Relaxed structures from a DFT study of these cases:
- tricarbonyl(trimethylenemethane)ruthenium adsorbed on a full inhibitor layer of ethanol (bound by EtOH → C2H5O* + ½ H2; 5.9 per nm²) on bare Mo(110)
- the reaction Ru(tmm)(CO)3 → C7H5O3Ru* + H* (by C-H scission; Ru(tmm)(CO)3 = tricarbonyl(trimethylenemethane)ruthenium) at a full inhibitor layer of ethanol (bound by EtOH → C2H5O* + ½ H2; 5.9 per nm²) on bare Mo(110)
- the reaction Ru(tmm)(CO)3 → Ru(tmm)(CO)3* (between the inhibitors; Ru(tmm)(CO)3 = tricarbonyl(trimethylenemethane)ruthenium) at a full inhibitor layer of ethanol (bound by EtOH → C2H5O* + ½ H2; 5.9 per nm²) on bare Mo(110)
- the reaction [C2H5O]* + Ru(tmm)(CO)3 → [C2H5O]Ru(tmm)(CO)2* + CO (Ru(tmm)(CO)3 = tricarbonyl(trimethylenemethane)ruthenium) at a full inhibitor layer of ethanol (bound by EtOH → C2H5O* + ½ H2; 5.9 per nm²) on bare Mo(110)
- tricarbonyl(trimethylenemethane)ruthenium adsorbed on a full inhibitor layer of ethanol (bound by EtOH → C2H5O* + ½ H2; 5.9 per nm²), less one molecule per cell, on bare Mo(110)
- the reaction Ru(tmm)(CO)3 → C7H5O3Ru* + H* (by C-H scission; Ru(tmm)(CO)3 = tricarbonyl(trimethylenemethane)ruthenium) at a full inhibitor layer of ethanol (bound by EtOH → C2H5O* + ½ H2; 5.9 per nm²), less one molecule per cell, on bare Mo(110)
- the reaction [C2H5O]* + Ru(tmm)(CO)3 → [C2H5O]Ru(tmm)(CO)2* + CO (Ru(tmm)(CO)3 = tricarbonyl(trimethylenemethane)ruthenium) at a full inhibitor layer of ethanol (bound by EtOH → C2H5O* + ½ H2; 5.9 per nm²), less one molecule per cell, on bare Mo(110)
- the reaction Ru(tmm)(CO)3 → Ru(tmm)(CO)3* (between the inhibitors; Ru(tmm)(CO)3 = tricarbonyl(trimethylenemethane)ruthenium) at a full inhibitor layer of ethanol (bound by EtOH → C2H5O* + ½ H2; 5.9 per nm²), less one molecule per cell, on bare Mo(110)

They can include metastable forms and reference structures, such as a clean host or a free molecule. Learned potentials proposed many of the starting structures, and made any amorphous part.

A slab (C23H46Mo88O11Ru), relaxed in r2SCAN+rVV10 with the first 44 atoms held:
169
Lattice="12.9631 0 0 -6.1003 11.8623 0 0 0 27.5" pbc="T T F"
Mo 6.482 0 6
Mo 9.15 0.539 6
Mo 11.819 1.078 6
Mo 1.525 1.618 6
Mo 4.194 2.157 6
Mo 6.863 2.696 6
Mo 9.532 3.235 6
Mo -0.762 3.774 6
Mo 1.906 4.314 6
Mo 4.575 4.853 6
Mo 7.244 5.392 6
Mo -3.05 5.931 6
Mo -0.381 6.47 6
Mo 2.288 7.01 6
Mo 4.957 7.549 6
Mo 7.625 8.088 6
Mo -2.669 8.627 6
Mo 0 9.166 6
Mo 2.669 9.706 6
Mo 5.338 10.245 6
Mo -4.957 10.784 6
Mo -2.288 11.323 6
Mo 0 0 8.223
Mo 2.669 0.539 8.223
Mo 5.338 1.078 8.223
Mo 8.007 1.618 8.223
Mo 10.676 2.157 8.223
Mo 0.381 2.696 8.223
Mo 3.05 3.235 8.223
Mo 5.719 3.774 8.223
Mo 8.388 4.314 8.223
Mo -1.906 4.853 8.223
Mo 0.763 5.392 8.223
Mo 3.431 5.931 8.223
Mo 6.1 6.47 8.223
Mo 8.769 7.01 8.223
Mo -1.525 7.549 8.223
Mo 1.144 8.088 8.223
Mo 3.813 8.627 8.223
Mo 6.482 9.166 8.223
Mo -3.813 9.706 8.223
Mo -1.144 10.245 8.223
Mo 1.525 10.784 8.223
Mo 4.194 11.323 8.223
Mo 9.147 0.528 10.436
Mo 1.541 1.604 10.433
Mo 4.191 2.174 10.445
Mo 6.86 2.697 10.447
Mo 9.543 3.21 10.423
Mo 9.9 5.92 10.442
Mo -2.693 8.619 10.436
Mo 2.675 9.715 10.431
Mo 6.495 0 10.466
Mo 11.822 1.061 10.46
Mo -0.752 3.776 10.459
Mo 1.893 4.313 10.456
Mo 4.571 4.877 10.453
Mo 7.271 5.401 10.46
Mo -0.393 6.463 10.477
Mo 2.28 7.014 10.473
Mo 4.95 7.549 10.468
Mo 7.615 8.062 10.505
Mo 0.003 9.168 10.475
Mo 5.322 10.234 10.468
Mo -4.982 10.761 10.466
Mo -2.262 11.341 10.47
Mo 5.736 3.715 12.534
Mo 0.044 0.128 12.628
Mo 2.584 0.497 12.598
Mo 8.025 1.72 12.566
Mo 10.582 2.124 12.553
Mo 0.296 2.697 12.617
Mo 3.118 3.231 12.617
Mo -1.972 4.769 12.597
Mo 3.385 5.799 12.627
Mo -1.565 7.494 12.616
Mo 1.181 8.121 12.575
Mo 3.808 8.515 12.645
Mo -3.728 9.786 12.598
Mo -1.204 10.201 12.586
Mo 1.567 10.834 12.63
Mo 4.148 11.216 12.611
Mo 5.391 1.135 12.733
Mo 8.371 4.374 12.653
Mo 0.787 5.429 12.707
Mo 6.041 6.461 12.714
Mo 8.824 7.074 12.715
Mo 6.454 9.176 12.704
O 3.626 1.581 14.083
O -0.387 4.256 14.052
O 7.695 5.843 14.116
O 4.403 6.881 14.149
O -0.016 7.19 14.111
O 8.185 8.713 14.102
O 5.794 10.877 14.067
O -0.082 11.342 14.059
H -0.46 8.787 15.305
C -0.26 7.716 15.421
C 3.395 1.499 15.489
C -0.541 4.234 15.476
C 7.612 5.529 15.514
C 4.235 6.543 15.531
C 8.441 8.734 15.514
H -2.927 10.16 15.469
C 5.591 10.982 15.482
C 0.023 11.422 15.491
H -0.268 1.014 15.6
H 10.931 1.138 15.576
H 2.311 1.477 15.64
H 9.261 4.154 15.612
H 6.879 4.719 15.612
H 1.662 10.026 15.589
H 2.149 11.722 15.627
H -1.332 3.512 15.706
H 3.208 6.19 15.665
H -3.856 7.895 15.738
H 4.611 10.549 15.702
H -4.509 10.889 15.724
H 5.923 0.594 15.779
H 3.614 3.606 15.817
H 1.562 4.493 15.778
H -0.886 5.223 15.786
H 4.902 5.704 15.755
H -1.181 7.257 15.805
H 3.789 0.547 15.851
H 1.01 2.828 15.922
H 9.717 5.839 15.876
H 1.811 7.883 15.913
H -0.755 10.785 15.927
C 11.772 0.55 15.96
H 5.107 2.692 16.02
H 7.228 6.41 16.038
H 7.491 8.56 16.03
C -3.889 10.025 15.973
H 6.349 10.37 15.982
C 1.393 11.012 15.975
C 8.944 5.093 16.077
C 4.03 2.672 16.199
C 0.753 3.861 16.151
H 3.844 8.556 16.171
H 5.539 8.084 16.273
C 0.898 7.489 16.36
C 4.516 7.731 16.414
H 1.044 6.431 16.573
O 7.452 2.334 16.89
H 11.765 0.579 17.053
H -3.731 9.994 17.056
H 1.403 10.978 17.069
H 0.669 3.972 17.234
H 8.86 4.947 17.159
H 3.845 2.613 17.275
H 0.721 8.013 17.303
H 4.377 7.47 17.466
C 8.093 2.005 17.777
O 3.962 10.624 18.424
O -1.401 3.183 18.69
C 3.611 11.67 18.729
C 10.644 2.534 18.903
Ru 9.089 1.512 19.335
H 6.393 1.088 20.179
H 7.212 3.405 20.36
C 7.357 0.747 20.536
C 8.159 3.015 20.712
H 1.327 11.558 20.788
H 8.859 3.743 21.102
C 8.209 1.676 21.212
C 9.52 1.19 21.512
H 9.64 0.149 21.785
H 10.25 1.878 21.92

A slab (C23H46Mo88O11Ru), relaxed in r2SCAN+rVV10 with the first 44 atoms held:
169
Lattice="12.9631 0 0 -6.1003 11.8623 0 0 0 27.5" pbc="T T F"
Mo 6.482 0 6
Mo 9.15 0.539 6
Mo 11.819 1.078 6
Mo 1.525 1.618 6
Mo 4.194 2.157 6
Mo 6.863 2.696 6
Mo 9.532 3.235 6
Mo -0.762 3.774 6
Mo 1.906 4.314 6
Mo 4.575 4.853 6
Mo 7.244 5.392 6
Mo -3.05 5.931 6
Mo -0.381 6.47 6
Mo 2.288 7.01 6
Mo 4.957 7.549 6
Mo 7.625 8.088 6
Mo -2.669 8.627 6
Mo 0 9.166 6
Mo 2.669 9.706 6
Mo 5.338 10.245 6
Mo -4.957 10.784 6
Mo -2.288 11.323 6
Mo 0 0 8.223
Mo 2.669 0.539 8.223
Mo 5.338 1.078 8.223
Mo 8.007 1.618 8.223
Mo 10.676 2.157 8.223
Mo 0.381 2.696 8.223
Mo 3.05 3.235 8.223
Mo 5.719 3.774 8.223
Mo 8.388 4.314 8.223
Mo -1.906 4.853 8.223
Mo 0.763 5.392 8.223
Mo 3.431 5.931 8.223
Mo 6.1 6.47 8.223
Mo 8.769 7.01 8.223
Mo -1.525 7.549 8.223
Mo 1.144 8.088 8.223
Mo 3.813 8.627 8.223
Mo 6.482 9.166 8.223
Mo -3.813 9.706 8.223
Mo -1.144 10.245 8.223
Mo 1.525 10.784 8.223
Mo 4.194 11.323 8.223
Mo 6.849 2.73 10.417
Mo 1.893 4.315 10.447
Mo 4.546 4.859 10.446
Mo -0.383 6.481 10.443
Mo -2.66 8.644 10.425
Mo 5.364 10.201 10.425
Mo -2.279 11.345 10.415
Mo 9.163 0.527 10.473
Mo 11.799 1.026 10.451
Mo 1.528 1.632 10.456
Mo 4.19 2.164 10.456
Mo 9.521 3.201 10.494
Mo -0.769 3.755 10.454
Mo 7.24 5.391 10.463
Mo 9.883 5.912 10.466
Mo 2.272 7.008 10.469
Mo 4.964 7.556 10.462
Mo 7.642 8.05 10.497
Mo 0.016 9.179 10.474
Mo 2.687 9.726 10.474
Mo -4.965 10.756 10.451
Mo 0.397 11.861 10.466
Mo -1.871 4.876 12.539
Mo -3.697 9.795 12.547
Mo 0.067 0.106 12.609
Mo 2.606 0.494 12.582
Mo 5.24 1.104 12.589
Mo 7.769 1.69 12.627
Mo 0.267 2.642 12.584
Mo 5.648 3.746 12.601
Mo 3.459 5.874 12.597
Mo -1.527 7.497 12.586
Mo 1.223 8.073 12.574
Mo 3.852 8.482 12.603
Mo -1.084 10.206 12.621
Mo 4.335 11.091 12.643
Mo 0.841 5.366 12.702
Mo 6.065 6.432 12.679
Mo 8.83 7.11 12.669
Mo 6.503 9.226 12.748
Mo 1.578 10.797 12.716
Mo 10.589 2.15 12.757
Mo 2.96 3.318 12.757
Mo 8.414 4.388 12.843
C 9.271 0.872 13.904
O 0.024 7.023 14.008
O 3.641 1.618 14.077
O 7.681 6.033 14.081
O 8.24 8.857 14.136
O 5.923 10.904 14.14
C 7.144 3.121 14.183
O 1.186 3.716 14.185
C 10.088 3.918 14.211
O 4.511 6.763 14.229
O 0.213 10.167 14.304
O 2.998 11.436 14.258
O 6.021 3.548 14.676
O -2.006 4.754 14.678
Ru 8.892 2.548 15.054
H 6.74 0.087 15.24
H -2.51 9.966 15.2
H -4.963 10.507 15.299
H -1.046 11.454 15.27
H 3.281 5.554 15.354
C 4.272 6.017 15.447
C -0.143 7.178 15.429
C -4.59 9.491 15.432
C -0.022 11.09 15.374
H 11.128 0.303 15.468
C 3.335 1.338 15.457
H 0.551 2.28 15.517
C 0.598 3.374 15.468
H -0.427 3.742 15.45
H 4.992 5.199 15.479
C 7.577 6.255 15.499
H -3.429 7.095 15.494
C 5.666 11.282 15.506
H 3.301 0.251 15.565
H 2.328 1.704 15.646
H 6.965 7.153 15.614
H -0.861 7.988 15.577
H 1.578 8.43 15.653
H -0.581 6.25 15.806
H 1.887 6.706 15.843
H 4.04 9.923 15.81
H 7.04 5.404 15.917
C -3.182 9.586 15.976
H 6.614 11.578 15.969
C 8.937 6.433 16.118
C 1.18 7.5 16.062
H 7.724 8.965 16.137
H 5.334 1.59 16.24
H 9.481 5.498 16.174
H 5.628 9.249 16.188
C 5.014 10.146 16.248
H 4.349 3.029 16.343
H -2.786 8.644 16.342
C 4.321 1.944 16.426
H 2.411 3.695 16.62
C 1.35 3.943 16.648
H 3.721 7.745 16.628
H 9.113 0.194 16.671
C 8.481 1.069 16.742
H 1.249 5.025 16.703
C 4.34 6.853 16.703
C 0.157 10.487 16.75
H 11.08 1.79 16.787
C 10.353 2.592 16.781
H -3.185 10.293 16.811
H 7.432 0.896 16.925
H 10.744 3.592 16.925
H 5.36 7.158 16.936
H -0.466 9.602 16.881
H 1.196 10.221 16.941
C 8.097 3.403 17.012
C 9.006 2.318 17.146
H 7.035 3.207 17.114
H 8.845 6.865 17.118
H 1.085 7.598 17.146
H 8.432 4.391 17.283
H 4.879 10.403 17.302
H 4.027 1.67 17.444
H 3.973 6.252 17.54
H -0.147 11.219 17.503
H 0.929 3.523 17.566

A slab (C16H40Mo88O8), relaxed in r2SCAN+rVV10 with the first 44 atoms held:
152
Lattice="12.9631 0 0 -6.1003 11.8623 0 0 0 25" pbc="T T F"
Mo 6.482 0 6
Mo 9.15 0.539 6
Mo 11.819 1.078 6
Mo 1.525 1.618 6
Mo 4.194 2.157 6
Mo 6.863 2.696 6
Mo 9.532 3.235 6
Mo -0.762 3.774 6
Mo 1.906 4.314 6
Mo 4.575 4.853 6
Mo 7.244 5.392 6
Mo -3.05 5.931 6
Mo -0.381 6.47 6
Mo 2.288 7.01 6
Mo 4.957 7.549 6
Mo 7.625 8.088 6
Mo -2.669 8.627 6
Mo 0 9.166 6
Mo 2.669 9.706 6
Mo 5.338 10.245 6
Mo -4.957 10.784 6
Mo -2.288 11.323 6
Mo 0 0 8.223
Mo 2.669 0.539 8.223
Mo 5.338 1.078 8.223
Mo 8.007 1.618 8.223
Mo 10.676 2.157 8.223
Mo 0.381 2.696 8.223
Mo 3.05 3.235 8.223
Mo 5.719 3.774 8.223
Mo 8.388 4.314 8.223
Mo -1.906 4.853 8.223
Mo 0.763 5.392 8.223
Mo 3.431 5.931 8.223
Mo 6.1 6.47 8.223
Mo 8.769 7.01 8.223
Mo -1.525 7.549 8.223
Mo 1.144 8.088 8.223
Mo 3.813 8.627 8.223
Mo 6.482 9.166 8.223
Mo -3.813 9.706 8.223
Mo -1.144 10.245 8.223
Mo 1.525 10.784 8.223
Mo 4.194 11.323 8.223
Mo 6.861 2.691 10.447
Mo 9.548 3.243 10.427
Mo 1.9 4.316 10.443
Mo 4.587 4.883 10.444
Mo 7.271 5.407 10.436
Mo -2.682 8.621 10.417
Mo 2.677 9.709 10.413
Mo 6.493 0 10.459
Mo 9.166 0.53 10.467
Mo 11.832 1.089 10.484
Mo 1.528 1.605 10.471
Mo 4.193 2.166 10.455
Mo -0.74 3.789 10.473
Mo -3.026 5.938 10.451
Mo -0.373 6.488 10.472
Mo 2.273 7.008 10.489
Mo 4.944 7.541 10.456
Mo 7.618 8.067 10.489
Mo 0.003 9.173 10.482
Mo 5.35 10.255 10.49
Mo -4.954 10.784 10.451
Mo -2.274 11.337 10.488
Mo 5.844 3.837 12.545
Mo -1.965 4.787 12.528
Mo 6.456 9.18 12.534
Mo 2.621 0.565 12.608
Mo 8.035 1.697 12.55
Mo 0.388 2.77 12.645
Mo 3.184 3.267 12.569
Mo 8.42 4.275 12.565
Mo 3.424 5.854 12.584
Mo 8.811 7.035 12.649
Mo -1.549 7.535 12.632
Mo 1.169 8.146 12.584
Mo 3.83 8.642 12.645
Mo -3.781 9.774 12.615
Mo -1.244 10.211 12.586
Mo 1.521 10.84 12.646
Mo 4.071 11.24 12.613
Mo 5.413 1.137 12.744
Mo 10.75 2.125 12.662
Mo 0.079 0.083 12.757
Mo 0.836 5.372 12.796
Mo 6.161 6.426 12.763
O 11.241 0.484 14.094
O 3.643 1.71 14.081
O 4.46 6.984 14.063
O 0.021 7.095 14.089
O 7.55 10.176 14.072
O -0.137 11.314 14.06
O 0.595 3.998 14.412
O 7.549 6.884 14.366
H -1.122 4.929 15.111
H -1.113 3.184 15.227
C -0.473 4.066 15.344
H 7.669 5.036 15.293
H -3.063 6.127 15.447
C -0.243 7.497 15.447
H -0.896 8.377 15.394
C 10.922 0.161 15.459
C 3.323 1.867 15.471
H 3.232 4.007 15.464
C 7.762 6.107 15.541
C 4.29 6.703 15.459
H 7.54 8.753 15.53
C 7.589 9.842 15.467
H 4.818 10.93 15.531
C -0.179 11.227 15.49
H 9.901 0.508 15.643
H 2.234 1.773 15.561
H 3.273 6.323 15.589
H 1.628 8.531 15.633
H -3.237 9.917 15.634
H 4.977 5.894 15.721
H 7.699 0.522 15.823
H 6.22 1.479 15.814
H 4.843 3.358 15.819
H 0.283 10.279 15.774
H -1.232 11.197 15.791
H -0.806 6.701 15.94
H 6.701 10.262 15.943
H 3.794 1.051 16.026
C 3.773 3.212 15.986
H 3.872 8.746 15.965
H -4.047 11.44 16.037
C 6.65 0.524 16.127
H -0.047 0.714 16.06
C -4.115 10.355 16.121
C 9.114 6.388 16.161
C 1.022 7.817 16.201
H 5.559 8.269 16.2
H 6.966 6.349 16.259
C 4.526 7.935 16.295
C 11.894 0.769 16.447
H 1.618 6.921 16.368
H -3.737 7.445 16.417
H 11.663 1.812 16.653
C 0.064 4.158 16.756
H 0.71 5.03 16.871
H 0.652 3.269 16.992
H 3.565 3.291 17.058
H 9.243 5.79 17.068
H 6.594 0.449 17.216
H 0.776 8.252 17.173
H -4.108 10.083 17.18
H 4.321 7.724 17.347
H 11.853 0.221 17.392
H -0.755 4.235 17.477

A slab (C23H46Mo88O11Ru), relaxed in r2SCAN+rVV10 with the first 44 atoms held:
169
Lattice="12.9631 0 0 -6.1003 11.8623 0 0 0 27.5" pbc="T T F"
Mo 6.482 0 6
Mo 9.15 0.539 6
Mo 11.819 1.078 6
Mo 1.525 1.618 6
Mo 4.194 2.157 6
Mo 6.863 2.696 6
Mo 9.532 3.235 6
Mo -0.762 3.774 6
Mo 1.906 4.314 6
Mo 4.575 4.853 6
Mo 7.244 5.392 6
Mo -3.05 5.931 6
Mo -0.381 6.47 6
Mo 2.288 7.01 6
Mo 4.957 7.549 6
Mo 7.625 8.088 6
Mo -2.669 8.627 6
Mo 0 9.166 6
Mo 2.669 9.706 6
Mo 5.338 10.245 6
Mo -4.957 10.784 6
Mo -2.288 11.323 6
Mo 0 0 8.223
Mo 2.669 0.539 8.223
Mo 5.338 1.078 8.223
Mo 8.007 1.618 8.223
Mo 10.676 2.157 8.223
Mo 0.381 2.696 8.223
Mo 3.05 3.235 8.223
Mo 5.719 3.774 8.223
Mo 8.388 4.314 8.223
Mo -1.906 4.853 8.223
Mo 0.763 5.392 8.223
Mo 3.431 5.931 8.223
Mo 6.1 6.47 8.223
Mo 8.769 7.01 8.223
Mo -1.525 7.549 8.223
Mo 1.144 8.088 8.223
Mo 3.813 8.627 8.223
Mo 6.482 9.166 8.223
Mo -3.813 9.706 8.223
Mo -1.144 10.245 8.223
Mo 1.525 10.784 8.223
Mo 4.194 11.323 8.223
Mo 9.184 0.518 10.434
Mo 6.867 2.708 10.44
Mo 9.536 3.238 10.425
Mo 1.895 4.314 10.434
Mo 4.565 4.878 10.442
Mo -3.049 5.928 10.436
Mo -2.682 8.625 10.407
Mo 2.681 9.702 10.413
Mo 6.499 0.004 10.486
Mo 11.829 1.095 10.458
Mo 1.543 1.615 10.464
Mo 4.203 2.175 10.471
Mo -0.743 3.79 10.456
Mo 7.242 5.401 10.487
Mo -0.377 6.481 10.464
Mo 2.273 7.005 10.486
Mo 4.97 7.557 10.498
Mo 7.623 8.095 10.499
Mo 0.003 9.166 10.47
Mo 5.355 10.253 10.481
Mo -4.951 10.794 10.471
Mo -2.281 11.325 10.464
Mo -1.987 4.806 12.503
Mo 5.39 1.05 12.643
Mo 8.09 1.666 12.573
Mo 10.752 2.106 12.616
Mo 0.355 2.805 12.609
Mo 3.128 3.279 12.618
Mo 8.457 4.327 12.65
Mo 3.372 5.854 12.586
Mo 8.804 7.099 12.608
Mo -1.587 7.553 12.605
Mo 1.159 8.149 12.586
Mo 3.833 8.659 12.649
Mo -3.751 9.861 12.621
Mo -1.232 10.222 12.573
Mo 4.158 11.218 12.602
Mo 0.049 0.09 12.714
Mo 2.625 0.659 12.656
Mo 5.78 3.749 12.669
Mo 6.091 6.467 12.695
Mo 6.524 9.177 12.705
Mo 1.541 10.746 12.664
Mo 0.799 5.4 12.785
H 8.681 0.116 13.654
O -0.135 11.248 14.039
O 11.247 0.495 14.113
C 6.678 2.217 14.081
O 4.332 7.031 14.078
O -0.016 7.092 14.063
O 7.291 7.544 14.118
O -5.302 10.405 14.121
O 3.143 1.972 14.306
O 0.288 4.064 14.373
H 6.016 1.614 14.727
C 7.007 3.499 14.724
H -1.56 4.947 14.787
H -1.469 3.189 14.988
H 4.909 4.163 15.015
H 8.613 4.997 15.015
H 6.164 5.512 15.041
H 9.152 3.222 15.086
C 8.344 3.941 15.091
C -0.899 4.115 15.143
C 5.952 4.451 15.082
H -1.121 8.338 15.25
H 1.386 2.033 15.384
C -0.479 7.457 15.381
H -3.435 7.642 15.409
H -3.035 11.212 15.351
H 9.778 0.018 15.472
H 0.723 0.078 15.479
C 10.868 0.098 15.453
H 2.444 4.281 15.54
H 2.903 6.607 15.474
C 3.927 6.985 15.464
H 3.427 9.075 15.522
C -5.141 10.875 15.481
C -0.272 11.195 15.479
C 2.466 2.134 15.558
C 7.382 7.619 15.561
H 5.17 10.957 15.609
H -0.711 10.225 15.729
H 5.112 0.106 15.772
H -1.112 6.652 15.756
H 7.106 8.633 15.831
H 1.777 10.657 15.832
H 1.305 8.521 15.888
H -3.456 9.611 15.947
H 7.542 0.529 16.01
H 4.552 6.263 15.995
H 6.634 6.958 15.998
C -3.737 10.661 15.98
C 8.758 7.292 16.104
C 4.001 8.348 16.107
H 7.088 10.382 16.122
H 2.793 1.33 16.223
C 2.746 3.469 16.206
H 5.029 8.703 16.168
C 1.047 11.389 16.183
H 8.893 6.227 16.28
C 0.646 7.771 16.328
H -0.575 1.293 16.43
C 11.327 1.057 16.52
H 10.758 1.986 16.491
H 3.795 3.577 16.472
C -0.63 4.295 16.623
H 1.234 6.883 16.564
H 0.008 5.156 16.812
Ru 7.012 3.653 16.904
H -0.134 3.413 17.026
H -3.646 11.018 17.009
H 2.171 3.548 17.132
H 8.892 7.789 17.068
H 3.593 8.305 17.12
H -1.575 4.428 17.159
H 0.24 8.169 17.261
H 0.904 11.258 17.259
H 11.153 0.611 17.502
C 5.703 2.475 17.568
C 8.245 2.677 17.93
C 6.915 5.266 17.931
O 4.951 1.711 18.008
O 8.998 2.088 18.579
O 6.751 6.128 18.683

A slab (C23H46Mo88O11Ru), relaxed in r2SCAN+rVV10 with the first 44 atoms held:
169
Lattice="12.9631 0 0 -6.1003 11.8623 0 0 0 27.5" pbc="T T F"
Mo 6.482 0 6
Mo 9.15 0.539 6
Mo 11.819 1.078 6
Mo 1.525 1.618 6
Mo 4.194 2.157 6
Mo 6.863 2.696 6
Mo 9.532 3.235 6
Mo -0.762 3.774 6
Mo 1.906 4.314 6
Mo 4.575 4.853 6
Mo 7.244 5.392 6
Mo -3.05 5.931 6
Mo -0.381 6.47 6
Mo 2.288 7.01 6
Mo 4.957 7.549 6
Mo 7.625 8.088 6
Mo -2.669 8.627 6
Mo 0 9.166 6
Mo 2.669 9.706 6
Mo 5.338 10.245 6
Mo -4.957 10.784 6
Mo -2.288 11.323 6
Mo 0 0 8.223
Mo 2.669 0.539 8.223
Mo 5.338 1.078 8.223
Mo 8.007 1.618 8.223
Mo 10.676 2.157 8.223
Mo 0.381 2.696 8.223
Mo 3.05 3.235 8.223
Mo 5.719 3.774 8.223
Mo 8.388 4.314 8.223
Mo -1.906 4.853 8.223
Mo 0.763 5.392 8.223
Mo 3.431 5.931 8.223
Mo 6.1 6.47 8.223
Mo 8.769 7.01 8.223
Mo -1.525 7.549 8.223
Mo 1.144 8.088 8.223
Mo 3.813 8.627 8.223
Mo 6.482 9.166 8.223
Mo -3.813 9.706 8.223
Mo -1.144 10.245 8.223
Mo 1.525 10.784 8.223
Mo 4.194 11.323 8.223
Mo 9.185 0.52 10.426
Mo 1.535 1.612 10.449
Mo 9.537 3.239 10.43
Mo 1.896 4.318 10.429
Mo -3.045 5.928 10.437
Mo -2.682 8.633 10.407
Mo 2.684 9.703 10.414
Mo 11.829 1.094 10.468
Mo 4.214 2.178 10.473
Mo 6.867 2.702 10.457
Mo -0.741 3.79 10.459
Mo 4.568 4.878 10.452
Mo 7.245 5.398 10.486
Mo -0.378 6.486 10.464
Mo 2.274 7.009 10.488
Mo 4.969 7.558 10.496
Mo 7.623 8.094 10.493
Mo 0.005 9.169 10.468
Mo 5.349 10.255 10.48
Mo -4.966 10.783 10.467
Mo -2.271 11.335 10.473
Mo 0.415 11.86 10.469
Mo -1.981 4.796 12.502
Mo 2.612 0.588 12.581
Mo 8.083 1.684 12.578
Mo 10.758 2.121 12.626
Mo 0.39 2.79 12.618
Mo 3.135 3.278 12.587
Mo 3.382 5.846 12.592
Mo 8.804 7.102 12.585
Mo -1.581 7.567 12.606
Mo 1.16 8.153 12.581
Mo 3.829 8.667 12.649
Mo -1.233 10.228 12.58
Mo 1.502 10.79 12.639
Mo 4.149 11.233 12.605
Mo 0.042 0.066 12.721
Mo 5.345 1.11 12.74
Mo 5.829 3.786 12.69
Mo 8.459 4.34 12.669
Mo 6.084 6.477 12.69
Mo 6.512 9.193 12.7
Mo -3.751 9.852 12.654
Mo 0.814 5.384 12.787
H 8.655 0.125 13.634
O -0.006 7.064 14.045
O 11.183 0.557 14.139
O 3.614 1.713 14.067
C 6.754 2.246 14.127
O 4.336 7.038 14.081
O 7.299 7.569 14.09
O -0.135 11.24 14.066
O -5.306 10.335 14.152
O 0.328 4.063 14.375
H 6.224 1.54 14.786
C 6.989 3.543 14.785
H -1.528 4.912 14.82
H -1.4 3.164 15.03
H 6.096 5.538 15.05
H 9.155 3.369 15.122
H 4.872 4.168 15.107
C 5.913 4.473 15.126
H 8.52 5.11 15.075
C 8.311 4.046 15.153
C -0.842 4.098 15.17
H 0.743 0.189 15.257
H -1.14 8.256 15.257
H 9.594 0.468 15.438
C -0.463 7.401 15.372
H -3.429 8.304 15.419
C -5.356 10.97 15.45
C 10.669 0.281 15.466
C 3.565 1.755 15.506
H 2.967 6.583 15.528
C 3.974 7.005 15.479
C 7.501 7.606 15.52
H 3.405 9.076 15.5
C -0.207 11.036 15.495
H 2.577 3.669 15.643
H 9.4 6.561 15.562
H 4.709 11.073 15.642
H 1.494 2.289 15.664
H -0.553 10.015 15.659
H 1.895 10.656 15.728
H -1.06 6.573 15.752
H -3.269 10.594 15.804
H 3.421 0.735 15.861
H 4.542 2.104 15.855
C 8.962 7.504 15.89
H 1.303 8.508 15.855
H 7.081 8.544 15.885
H 6.653 10.708 15.911
H -0.967 11.711 15.89
C 2.465 2.644 16.011
H 4.644 6.328 16.011
H 6.939 6.793 15.982
H 7.513 0.461 16.093
C 4.019 8.384 16.086
H 5.038 8.771 16.1
C 1.115 11.278 16.174
C 0.667 7.744 16.303
C -4.203 10.644 16.371
H -0.588 1.195 16.458
H 1.278 6.871 16.529
C 11.295 1.106 16.568
H 10.865 2.104 16.614
C -0.532 4.292 16.641
H 0.129 5.143 16.797
H -4.338 9.709 16.906
H -0.041 3.409 17.047
Ru 7.021 3.769 16.969
H 9.07 7.565 16.975
H 2.483 2.658 17.103
H 3.645 8.358 17.112
H -4.116 11.44 17.115
H -1.456 4.457 17.203
H 0.265 8.13 17.243
H 1.032 11.032 17.236
H 11.082 0.63 17.527
C 8.067 2.435 17.797
C 5.554 3.151 17.963
C 7.362 5.366 17.965
O 8.691 1.651 18.376
O 4.652 2.776 18.582
O 7.577 6.204 18.731
